Relaxed structures: Pm-3m SrTiO3(100) on F-43m BN(100)

4 cells of SrTiO3(100) on 10 of BN(100), with [001] along [02-1]; the film is strained by +3.5% and +3.5% in the plane and −1.7% along its normal. The learned potential PET-MAD placed the film on the substrate, for up to three pairs of terminations. DFT then relaxed up to 6 Å on each side of the interface, with the rest of the substrate held and the rest of the film rigid, and the same atoms of each slab alone.

The strained slab of Pm-3m SrTiO3(100) alone (60 O, 20 Sr and 20 Ti atoms), relaxed in r2SCAN+rVV10:
100
Lattice="-2.5531 7.6592 0 -7.6592 -2.5531 0 0 0 30.24" pbc="T T F"
O -7.131 -1.882 6.529
O -3.302 -0.605 6.529
O -5.892 0.596 6.529
O -8.408 1.948 6.529
O -2.063 1.873 6.529
O -4.578 3.224 6.529
O -7.169 4.426 6.529
O -3.339 5.702 6.529
Ti -5.458 -1.169 6.597
Ti -1.629 0.107 6.597
Ti -6.735 2.66 6.597
Ti -2.905 3.937 6.597
Sr -7.963 0.084 8.28
Sr -4.134 1.36 8.28
Sr -9.24 3.913 8.28
Sr -5.41 5.19 8.28
O -5.24 -1.279 8.404
O -1.41 -0.003 8.404
O -6.517 2.55 8.404
O -2.687 3.827 8.404
O -7.175 -1.878 10.325
Ti -5.456 -1.172 10.335
O -3.345 -0.601 10.325
Ti -1.626 0.104 10.335
O -5.923 0.627 10.325
O -2.093 1.903 10.325
O -8.451 1.952 10.325
Ti -6.732 2.657 10.335
O -4.622 3.228 10.325
Ti -2.903 3.934 10.335
O -7.2 4.457 10.325
O -3.37 5.733 10.325
O -5.311 -1.244 12.234
Sr -7.864 0.032 12.234
O -1.482 0.032 12.234
Sr -4.035 1.309 12.234
O -6.588 2.585 12.234
Sr -9.141 3.862 12.234
O -2.758 3.862 12.234
Sr -5.311 5.138 12.234
O -7.226 -1.882 14.153
Ti -5.311 -1.244 14.153
O -3.396 -0.606 14.153
Ti -1.482 0.032 14.153
O -5.949 0.671 14.153
O -8.502 1.947 14.153
O -2.12 1.947 14.153
Ti -6.588 2.585 14.153
O -4.673 3.224 14.153
Ti -2.758 3.862 14.153
O -7.226 4.5 14.153
O -3.396 5.777 14.153
O -5.311 -1.244 16.071
Sr -7.864 0.032 16.071
O -1.482 0.032 16.071
Sr -4.035 1.309 16.071
O -6.588 2.585 16.071
Sr -9.141 3.862 16.071
O -2.758 3.862 16.071
Sr -5.311 5.138 16.071
O -7.226 -1.882 17.99
Ti -5.311 -1.244 17.99
O -3.396 -0.606 17.99
Ti -1.482 0.032 17.99
O -5.949 0.671 17.99
O -8.502 1.947 17.99
O -2.12 1.947 17.99
Ti -6.588 2.585 17.99
O -4.673 3.224 17.99
Ti -2.758 3.862 17.99
O -7.226 4.5 17.99
O -3.396 5.777 17.99
Sr -7.835 0.085 19.822
Sr -4.005 1.361 19.822
Sr -9.111 3.914 19.822
Sr -5.282 5.191 19.822
O -5.333 -1.284 19.888
O -1.504 -0.008 19.888
O -6.61 2.545 19.888
O -2.78 3.822 19.888
O -7.252 -1.87 21.812
O -3.423 -0.594 21.812
O -5.922 0.658 21.813
O -2.093 1.935 21.813
O -8.529 1.959 21.812
O -4.699 3.236 21.812
O -7.199 4.488 21.813
O -3.369 5.764 21.813
Ti -5.246 -1.114 21.865
Ti -1.417 0.162 21.865
Ti -6.523 2.715 21.865
Ti -2.693 3.992 21.865
Sr -7.783 0.162 23.468
Sr -3.954 1.439 23.468
Sr -9.06 3.992 23.468
Sr -5.23 5.269 23.468
O -5.362 -1.318 23.717
O -1.532 -0.041 23.717
O -6.638 2.512 23.717
O -2.808 3.788 23.717

The strained slab of Pm-3m SrTiO3(100) alone (60 O, 20 Sr and 20 Ti atoms), relaxed in r2SCAN+rVV10:
100
Lattice="-2.5531 7.6592 0 -7.6592 -2.5531 0 0 0 30.24" pbc="T T F"
O -5.254 -1.296 6.515
O -1.219 -0.122 6.515
O -6.326 2.432 6.515
O -2.7 3.81 6.516
Sr -7.542 0.107 6.764
Sr -3.828 1.442 6.764
Sr -8.934 3.994 6.764
Sr -4.988 5.213 6.764
Ti -5.046 -1.151 8.369
O -3.222 -0.611 8.372
Ti -1.225 0.13 8.37
O -8.328 1.942 8.373
O -1.889 1.915 8.373
Ti -6.332 2.683 8.37
Ti -2.493 3.954 8.37
O -6.995 4.468 8.373
O -7.057 -1.899 8.471
O -5.725 0.627 8.47
O -4.504 3.207 8.471
O -3.172 5.733 8.471
O -5.1 -1.324 10.34
O -1.334 -0.016 10.339
O -6.44 2.537 10.339
O -2.547 3.782 10.34
Sr -7.643 0.053 10.41
Sr -3.811 1.328 10.411
Sr -8.917 3.882 10.411
Sr -5.09 5.159 10.41
O -7.029 -1.912 12.243
Ti -5.114 -1.274 12.243
O -3.199 -0.635 12.243
Ti -1.284 0.003 12.243
O -5.752 0.641 12.243
O -8.305 1.918 12.243
O -1.923 1.918 12.243
Ti -6.39 2.556 12.243
O -4.476 3.194 12.243
Ti -2.561 3.833 12.243
O -7.029 4.471 12.243
O -3.199 5.747 12.243
O -5.114 -1.274 14.162
Sr -7.667 0.003 14.162
O -1.284 0.003 14.162
Sr -3.837 1.28 14.162
O -6.39 2.556 14.162
Sr -8.944 3.833 14.162
O -2.561 3.833 14.162
Sr -5.114 5.109 14.162
O -7.029 -1.912 16.08
Ti -5.114 -1.274 16.08
O -3.199 -0.635 16.08
Ti -1.284 0.003 16.08
O -5.752 0.641 16.08
O -8.305 1.918 16.08
O -1.923 1.918 16.08
Ti -6.39 2.556 16.08
O -4.476 3.194 16.08
Ti -2.561 3.833 16.08
O -7.029 4.471 16.08
O -3.199 5.747 16.08
O -5.114 -1.274 17.999
Sr -7.667 0.003 17.999
O -1.284 0.003 17.999
Sr -3.837 1.28 17.999
O -6.39 2.556 17.999
Sr -8.944 3.833 17.999
O -2.561 3.833 17.999
Sr -5.114 5.109 17.999
O -6.971 -1.906 19.908
Ti -5.259 -1.214 19.891
O -3.141 -0.63 19.908
Ti -1.429 0.063 19.891
O -5.721 0.599 19.904
O -8.247 1.924 19.908
O -1.892 1.876 19.904
Ti -6.535 2.616 19.891
O -4.418 3.2 19.908
Ti -2.706 3.893 19.891
O -6.998 4.429 19.904
O -3.168 5.706 19.904
O -5.055 -1.261 21.826
O -1.225 0.016 21.826
O -6.331 2.569 21.826
O -2.502 3.845 21.826
Sr -7.747 -0.053 21.956
Sr -3.917 1.224 21.956
Sr -9.023 3.777 21.956
Sr -5.193 5.054 21.956
Ti -5.191 -1.421 23.635
Ti -1.362 -0.145 23.635
Ti -6.468 2.408 23.635
Ti -2.638 3.685 23.635
O -6.954 -1.861 23.701
O -3.125 -0.585 23.701
O -5.752 0.718 23.72
O -8.231 1.968 23.701
O -1.923 1.995 23.72
O -4.401 3.245 23.701
O -7.029 4.548 23.72
O -3.199 5.824 23.72
